Relaxed structures from a DFT study of interstitial B at the 30° Shockley partial in Si (Fd-3m)

They can include metastable forms and reference structures, such as a clean host or a free molecule. Learned potentials proposed many of the starting structures, and made any amorphous part.

The defect in the perfect supercell (BSi576, charge +1), relaxed in r2SCAN:
577
Lattice="20.0042 -18.8602 0 20.0042 18.8602 0 0 0 15.3993" pbc="T T T"
Si 20.004 -16.498 0.002
Si 22.227 -15.713 0.002
Si 15.559 -13.36 0.002
Si 22.226 -13.355 0.002
Si 17.781 -12.572 0.002
Si 24.449 -12.569 0.003
Si 11.115 -10.214 0.002
Si 17.78 -10.214 0.002
Si 24.44 -10.212 0.005
Si 13.337 -9.428 0.003
Si 20.003 -9.427 0.003
Si 26.66 -9.422 0.013
Si 13.337 -7.07 0.003
Si 20.005 -7.069 0.003
Si 8.892 -6.284 0.003
Si 15.56 -6.283 0.003
Si 22.228 -6.282 0.003
Si 28.913 -6.262 0.018
Si 8.892 -3.926 0.003
Si 15.56 -3.926 0.003
Si 22.227 -3.925 0.002
Si 28.896 -3.911 0.01
Si 4.449 -3.14 0.003
Si 11.115 -3.14 0.003
Si 17.782 -3.139 0.003
Si 24.449 -3.138 0.003
Si 4.447 -0.782 0.003
Si 11.114 -0.782 0.003
Si 17.782 -0.781 0.003
Si 24.45 -0.781 0.003
Si 37.787 -0.779 0.002
Si 0.002 0.006 0.002
Si 6.67 0.004 0.003
Si 13.337 0.003 0.003
Si 20.005 0.004 0.003
Si 26.673 0.003 0.002
Si 33.34 -0.006 0
Si 6.668 2.361 0.003
Si 13.338 2.361 0.003
Si 20.006 2.361 0.003
Si 26.674 2.36 0.002
Si 33.341 2.354 0.001
Si 8.891 3.146 0.002
Si 15.559 3.147 0.004
Si 22.229 3.147 0.003
Si 28.898 3.141 0.002
Si 35.562 3.142 0.002
Si 8.886 5.505 0.004
Si 15.564 5.506 0.006
Si 22.23 5.504 0.003
Si 28.898 5.5 0.003
Si 11.112 6.278 0.005
Si 17.787 6.289 0.004
Si 24.453 6.29 0.003
Si 31.12 6.288 0.002
Si 11.103 8.636 0.022
Si 17.791 8.645 0.007
Si 24.453 8.647 0.003
Si 20.012 9.435 0.004
Si 26.676 9.432 0.003
Si 13.346 9.466 0.017
Si 20.007 11.792 0.004
Si 26.674 11.79 0.003
Si 22.23 12.578 0.004
Si 22.23 14.936 0.003
Si 17.791 15.727 0.002
Si 18.893 -15.713 1.927
Si 18.893 -13.356 1.927
Si 25.558 -13.357 1.928
Si 14.448 -12.573 1.927
Si 21.116 -12.57 1.927
Si 14.448 -10.214 1.927
Si 21.112 -10.212 1.928
Si 27.776 -10.216 1.93
Si 10.004 -9.428 1.927
Si 16.67 -9.427 1.927
Si 23.334 -9.425 1.93
Si 29.997 -9.429 1.941
Si 10.003 -7.07 1.928
Si 16.671 -7.069 1.927
Si 23.347 -7.068 1.923
Si 30.001 -7.071 1.939
Si 12.226 -6.284 1.928
Si 18.894 -6.282 1.927
Si 25.575 -6.28 1.921
Si 32.208 -6.261 1.925
Si 5.559 -3.926 1.928
Si 12.226 -3.926 1.928
Si 18.893 -3.925 1.927
Si 25.561 -3.924 1.927
Si 32.224 -3.91 1.931
Si 7.782 -3.14 1.928
Si 14.448 -3.14 1.928
Si 21.116 -3.139 1.927
Si 27.781 -3.133 1.933
Si 34.453 -3.141 1.927
Si 1.111 -0.782 1.927
Si 7.78 -0.782 1.928
Si 14.449 -0.782 1.928
Si 21.116 -0.781 1.928
Si 27.785 -0.779 1.928
Si 34.453 -0.783 1.927
Si 3.335 0.003 1.927
Si 10.003 0.004 1.927
Si 16.671 0.004 1.928
Si 23.339 0.004 1.928
Si 30.016 -0.019 1.914
Si 36.676 0.004 1.928
Si 30.013 2.345 1.92
Si 3.333 2.361 1.927
Si 10.003 2.362 1.928
Si 16.672 2.362 1.929
Si 23.34 2.362 1.928
Si 36.675 2.361 1.927
Si 5.556 3.146 1.928
Si 12.226 3.146 1.928
Si 18.895 3.147 1.928
Si 25.563 3.146 1.927
Si 32.231 3.142 1.926
Si 12.227 5.505 1.932
Si 18.897 5.504 1.929
Si 25.564 5.504 1.927
Si 32.23 5.5 1.926
Si 7.776 6.288 1.93
Si 14.445 6.297 1.923
Si 21.119 6.29 1.928
Si 27.787 6.287 1.927
Si 21.121 8.647 1.929
Si 27.787 8.645 1.927
Si 16.687 9.439 1.932
Si 23.343 9.434 1.928
Si 16.652 11.793 1.923
Si 23.34 11.791 1.929
Si 18.882 12.581 1.92
Si 25.563 12.576 1.928
Si 18.894 14.937 1.928
Si 21.118 15.721 1.928
Si 14.471 8.66 1.962
Si 22.233 -6.282 3.849
Si 28.9 3.138 3.847
Si 28.899 5.497 3.849
Si 13.342 11.794 3.843
Si 19.997 11.793 3.848
Si 22.222 12.578 3.85
Si 20.004 -16.499 3.852
Si 22.227 -15.713 3.853
Si 15.56 -13.356 3.852
Si 22.226 -13.356 3.852
Si 17.782 -12.57 3.852
Si 24.448 -12.57 3.853
Si 11.115 -10.215 3.852
Si 17.781 -10.212 3.853
Si 24.446 -10.213 3.853
Si 13.337 -9.428 3.852
Si 20.003 -9.426 3.853
Si 26.668 -9.425 3.855
Si 13.338 -7.07 3.853
Si 20.008 -7.068 3.85
Si 26.671 -7.069 3.853
Si 8.892 -6.284 3.853
Si 15.561 -6.283 3.853
Si 28.89 -6.277 3.86
Si 8.892 -3.926 3.853
Si 15.56 -3.926 3.853
Si 22.227 -3.925 3.852
Si 28.894 -3.921 3.854
Si 35.565 -3.921 3.853
Si 4.447 -3.14 3.852
Si 11.115 -3.14 3.852
Si 17.782 -3.139 3.853
Si 24.449 -3.139 3.852
Si 31.114 -3.133 3.858
Si 4.446 -0.783 3.852
Si 11.114 -0.782 3.852
Si 17.782 -0.78 3.853
Si 24.451 -0.782 3.852
Si 31.119 -0.779 3.853
Si 37.787 -0.78 3.853
Si 0.002 0.004 3.853
Si 6.669 0.003 3.852
Si 13.337 0.004 3.852
Si 20.005 0.004 3.853
Si 26.673 0.006 3.853
Si 33.342 0.003 3.852
Si 6.667 2.36 3.853
Si 13.338 2.362 3.853
Si 20.006 2.362 3.853
Si 26.675 2.362 3.852
Si 33.342 2.361 3.852
Si 8.89 3.146 3.853
Si 22.229 3.147 3.853
Si 35.564 3.147 3.852
Si 15.558 3.151 3.851
Si 8.889 5.503 3.853
Si 15.56 5.511 3.851
Si 22.23 5.504 3.853
Si 11.112 6.288 3.854
Si 17.784 6.292 3.852
Si 24.453 6.29 3.853
Si 31.12 6.287 3.852
Si 11.115 8.644 3.857
Si 17.792 8.649 3.857
Si 24.454 8.647 3.852
Si 13.333 9.44 3.863
Si 20.012 9.436 3.854
Si 26.677 9.431 3.853
Si 26.673 11.789 3.854
Si 15.559 12.583 3.854
Si 22.228 14.935 3.852
Si 17.784 15.723 3.853
Si 18.894 -15.713 5.777
Si 18.893 -13.356 5.777
Si 25.559 -13.357 5.777
Si 14.449 -12.57 5.777
Si 21.115 -12.57 5.777
Si 14.448 -10.213 5.777
Si 21.114 -10.212 5.777
Si 27.782 -10.214 5.777
Si 10.005 -9.429 5.777
Si 16.67 -9.426 5.777
Si 23.336 -9.426 5.777
Si 30.003 -9.425 5.777
Si 10.004 -7.071 5.777
Si 16.674 -7.069 5.777
Si 23.338 -7.069 5.777
Si 30.008 -7.069 5.777
Si 12.226 -6.284 5.777
Si 18.898 -6.282 5.777
Si 25.558 -6.28 5.777
Si 32.227 -6.277 5.777
Si 5.558 -3.927 5.777
Si 12.226 -3.926 5.777
Si 18.894 -3.925 5.777
Si 25.559 -3.924 5.777
Si 32.231 -3.922 5.777
Si 7.78 -3.141 5.777
Si 14.449 -3.14 5.777
Si 21.116 -3.139 5.777
Si 27.78 -3.136 5.777
Si 34.453 -3.136 5.777
Si 1.112 -0.782 5.777
Si 7.78 -0.783 5.777
Si 14.449 -0.782 5.777
Si 21.117 -0.782 5.777
Si 27.784 -0.779 5.777
Si 34.454 -0.78 5.777
Si 3.335 0.003 5.777
Si 10.002 0.003 5.777
Si 16.67 0.007 5.777
Si 23.34 0.003 5.777
Si 30.006 0.006 5.777
Si 36.676 0.005 5.777
Si 3.334 2.361 5.777
Si 10.002 2.36 5.777
Si 16.67 2.366 5.777
Si 23.341 2.361 5.777
Si 30.008 2.362 5.777
Si 36.675 2.362 5.777
Si 5.556 3.146 5.777
Si 12.225 3.145 5.777
Si 18.894 3.148 5.777
Si 25.564 3.147 5.777
Si 32.231 3.145 5.777
Si 12.226 5.503 5.777
Si 18.895 5.506 5.777
Si 25.564 5.504 5.777
Si 32.231 5.503 5.777
Si 7.777 6.289 5.777
Si 14.446 6.293 5.777
Si 21.118 6.291 5.777
Si 27.789 6.282 5.777
Si 21.123 8.649 5.777
Si 27.788 8.642 5.777
Si 14.452 8.65 5.778
Si 16.674 9.436 5.777
Si 23.344 9.434 5.777
Si 16.671 11.792 5.777
Si 23.332 11.791 5.777
Si 18.893 12.58 5.777
Si 25.558 12.576 5.777
Si 18.894 14.936 5.777
Si 21.117 15.721 5.777
Si 20.004 -16.499 7.702
Si 22.227 -15.713 7.702
Si 15.56 -13.356 7.702
Si 22.226 -13.356 7.702
Si 17.782 -12.57 7.702
Si 24.448 -12.57 7.702
Si 11.115 -10.215 7.703
Si 17.781 -10.212 7.702
Si 24.446 -10.213 7.702
Si 13.337 -9.428 7.703
Si 20.003 -9.425 7.702
Si 26.668 -9.425 7.7
Si 13.338 -7.07 7.702
Si 20.008 -7.068 7.704
Si 26.671 -7.069 7.701
Si 8.892 -6.284 7.702
Si 15.561 -6.283 7.702
Si 22.233 -6.282 7.705
Si 28.89 -6.277 7.695
Si 8.892 -3.926 7.702
Si 15.56 -3.926 7.702
Si 22.227 -3.925 7.703
Si 28.894 -3.921 7.7
Si 35.565 -3.921 7.702
Si 4.447 -3.14 7.702
Si 11.115 -3.14 7.702
Si 17.782 -3.138 7.702
Si 24.449 -3.139 7.703
Si 31.114 -3.133 7.696
Si 4.446 -0.783 7.702
Si 11.114 -0.782 7.702
Si 17.782 -0.78 7.702
Si 24.451 -0.782 7.703
Si 31.119 -0.779 7.702
Si 37.787 -0.78 7.702
Si 0.002 0.004 7.702
Si 6.669 0.003 7.702
Si 13.337 0.004 7.702
Si 20.005 0.004 7.702
Si 26.673 0.006 7.702
Si 33.342 0.003 7.703
Si 6.667 2.36 7.702
Si 13.338 2.362 7.702
Si 20.006 2.362 7.702
Si 26.674 2.362 7.703
Si 33.342 2.361 7.703
Si 8.89 3.146 7.702
Si 22.229 3.147 7.702
Si 28.9 3.138 7.708
Si 35.564 3.147 7.702
Si 15.558 3.151 7.704
Si 8.889 5.503 7.701
Si 15.559 5.512 7.704
Si 22.23 5.504 7.702
Si 28.899 5.497 7.705
Si 11.112 6.288 7.7
Si 17.784 6.292 7.703
Si 24.453 6.29 7.702
Si 31.12 6.287 7.703
Si 11.115 8.644 7.697
Si 17.791 8.649 7.698
Si 24.454 8.647 7.702
Si 13.333 9.441 7.692
Si 20.012 9.436 7.701
Si 26.677 9.431 7.702
Si 13.342 11.794 7.713
Si 19.997 11.793 7.707
Si 26.673 11.789 7.701
Si 15.559 12.583 7.701
Si 22.222 12.578 7.705
Si 22.228 14.935 7.702
Si 17.784 15.723 7.702
Si 18.893 -15.713 9.627
Si 18.893 -13.356 9.627
Si 25.558 -13.357 9.626
Si 14.448 -12.573 9.628
Si 21.116 -12.569 9.627
Si 14.448 -10.214 9.628
Si 21.112 -10.212 9.626
Si 27.776 -10.216 9.624
Si 10.004 -9.428 9.627
Si 16.67 -9.427 9.627
Si 23.334 -9.425 9.624
Si 29.997 -9.429 9.614
Si 10.003 -7.07 9.627
Si 16.671 -7.069 9.627
Si 23.347 -7.068 9.632
Si 30 -7.072 9.615
Si 12.226 -6.284 9.627
Si 18.894 -6.282 9.627
Si 25.574 -6.28 9.633
Si 32.208 -6.261 9.63
Si 5.559 -3.926 9.627
Si 12.226 -3.926 9.627
Si 18.893 -3.925 9.627
Si 25.561 -3.924 9.628
Si 32.224 -3.91 9.623
Si 7.781 -3.14 9.627
Si 14.448 -3.14 9.627
Si 21.116 -3.139 9.627
Si 27.78 -3.133 9.621
Si 34.453 -3.141 9.627
Si 1.111 -0.782 9.628
Si 7.781 -0.782 9.627
Si 14.449 -0.782 9.627
Si 21.116 -0.781 9.627
Si 27.785 -0.779 9.627
Si 34.453 -0.783 9.628
Si 3.335 0.003 9.627
Si 10.003 0.004 9.627
Si 16.671 0.005 9.627
Si 23.339 0.004 9.627
Si 30.016 -0.019 9.641
Si 36.676 0.004 9.627
Si 30.013 2.345 9.635
Si 3.333 2.36 9.627
Si 10.002 2.363 9.627
Si 16.672 2.363 9.626
Si 23.34 2.362 9.627
Si 36.675 2.361 9.627
Si 5.556 3.146 9.627
Si 12.226 3.146 9.627
Si 18.895 3.147 9.627
Si 25.563 3.146 9.628
Si 32.231 3.142 9.629
Si 12.227 5.505 9.623
Si 18.897 5.504 9.626
Si 25.564 5.504 9.627
Si 32.23 5.5 9.628
Si 7.776 6.288 9.625
Si 14.445 6.298 9.632
Si 21.119 6.29 9.627
Si 27.787 6.287 9.628
Si 21.121 8.647 9.626
Si 27.787 8.645 9.627
Si 14.47 8.66 9.594
Si 16.687 9.439 9.623
Si 23.343 9.434 9.627
Si 16.651 11.793 9.632
Si 23.34 11.791 9.626
Si 18.882 12.58 9.635
Si 25.563 12.576 9.626
Si 18.894 14.937 9.627
Si 21.118 15.721 9.627
Si 24.44 -10.212 11.549
Si 26.66 -9.421 11.542
Si 28.913 -6.262 11.537
Si 28.896 -3.911 11.545
Si 15.564 5.506 11.548
Si 11.112 6.278 11.55
Si 11.102 8.636 11.533
Si 17.791 8.645 11.548
Si 13.345 9.466 11.539
Si 20.004 -16.498 11.552
Si 22.227 -15.713 11.552
Si 15.559 -13.36 11.553
Si 22.226 -13.355 11.552
Si 17.781 -12.572 11.552
Si 24.45 -12.569 11.551
Si 11.115 -10.214 11.552
Si 17.78 -10.214 11.552
Si 13.337 -9.428 11.552
Si 20.003 -9.427 11.552
Si 13.337 -7.07 11.552
Si 20.005 -7.069 11.552
Si 26.687 -7.068 11.566
Si 8.892 -6.284 11.552
Si 15.56 -6.283 11.552
Si 22.228 -6.282 11.552
Si 8.892 -3.926 11.552
Si 15.559 -3.926 11.552
Si 22.227 -3.925 11.552
Si 35.571 -3.91 11.556
Si 31.136 -3.19 11.582
Si 4.449 -3.14 11.552
Si 11.115 -3.14 11.552
Si 17.782 -3.139 11.552
Si 24.449 -3.138 11.552
Si 4.447 -0.782 11.552
Si 11.114 -0.782 11.552
Si 17.782 -0.781 11.552
Si 24.45 -0.781 11.552
Si 31.13 -0.818 11.571
Si 37.787 -0.779 11.553
Si 0.002 0.006 11.553
Si 6.67 0.004 11.552
Si 13.337 0.003 11.552
Si 20.005 0.004 11.552
Si 26.673 0.003 11.553
Si 33.34 -0.006 11.555
Si 6.668 2.361 11.552
Si 13.338 2.361 11.552
Si 20.006 2.362 11.552
Si 26.674 2.36 11.553
Si 33.34 2.354 11.554
Si 8.89 3.146 11.553
Si 15.559 3.147 11.551
Si 22.229 3.147 11.552
Si 28.898 3.141 11.553
Si 35.562 3.142 11.553
Si 8.886 5.505 11.551
Si 22.23 5.504 11.552
Si 28.898 5.5 11.552
Si 17.787 6.289 11.551
Si 24.453 6.29 11.552
Si 31.12 6.288 11.552
Si 24.453 8.647 11.552
Si 20.012 9.435 11.551
Si 26.676 9.432 11.552
Si 20.007 11.792 11.55
Si 26.674 11.79 11.552
Si 13.293 11.933 11.626
Si 15.564 12.598 11.575
Si 22.23 12.578 11.551
Si 22.23 14.935 11.551
Si 17.791 15.727 11.553
Si 18.886 -15.722 13.477
Si 18.889 -13.362 13.477
Si 25.563 -13.35 13.477
Si 14.448 -12.572 13.477
Si 21.112 -12.573 13.477
Si 14.448 -10.214 13.477
Si 21.111 -10.215 13.477
Si 27.741 -10.202 13.477
Si 10.004 -9.428 13.477
Si 16.67 -9.427 13.477
Si 23.334 -9.427 13.477
Si 29.988 -9.394 13.477
Si 10.003 -7.07 13.477
Si 16.671 -7.069 13.477
Si 23.338 -7.07 13.477
Si 30.094 -6.928 13.477
Si 12.226 -6.284 13.477
Si 18.894 -6.282 13.477
Si 25.561 -6.279 13.477
B 32.229 -6.234 13.479
Si 32.23 -4.136 13.477
Si 5.559 -3.926 13.477
Si 12.226 -3.926 13.477
Si 18.893 -3.925 13.477
Si 25.56 -3.922 13.477
Si 34.418 -3.189 13.477
Si 7.781 -3.14 13.477
Si 14.448 -3.14 13.477
Si 21.115 -3.139 13.477
Si 27.784 -3.141 13.477
Si 1.114 -0.78 13.477
Si 7.78 -0.783 13.477
Si 14.449 -0.782 13.477
Si 21.116 -0.781 13.477
Si 27.785 -0.784 13.477
Si 34.431 -0.818 13.477
Si 3.337 0.005 13.477
Si 10.003 0.002 13.477
Si 16.671 0.005 13.477
Si 23.339 0.004 13.477
Si 30.01 -0.006 13.477
Si 36.66 -0.018 13.477
Si 36.666 2.345 13.477
Si 3.336 2.364 13.477
Si 10.002 2.36 13.477
Si 16.672 2.364 13.477
Si 23.34 2.361 13.477
Si 30.01 2.354 13.477
Si 12.226 3.143 13.477
Si 18.895 3.147 13.477
Si 25.562 3.147 13.477
Si 32.23 3.143 13.477
Si 5.559 3.15 13.477
Si 12.226 5.5 13.477
Si 18.897 5.504 13.477
Si 25.564 5.504 13.477
Si 32.23 5.501 13.477
Si 7.785 6.296 13.477
Si 14.452 6.278 13.477
Si 21.119 6.29 13.477
Si 27.787 6.287 13.477
Si 14.473 8.636 13.478
Si 21.12 8.647 13.477
Si 27.787 8.645 13.477
Si 16.69 9.432 13.477
Si 23.343 9.434 13.477
Si 12.225 10.608 13.477
Si 16.686 11.789 13.477
Si 23.339 11.791 13.477
Si 18.905 12.582 13.477
Si 25.563 12.576 13.477
Si 18.899 14.939 13.477
Si 21.122 15.723 13.477
Si 13.294 11.931 15.33
Si 26.687 -7.068 15.388
Si 35.571 -3.91 15.398
Si 31.136 -3.19 15.372
Si 31.13 -0.818 15.383
Si 15.564 12.598 15.379
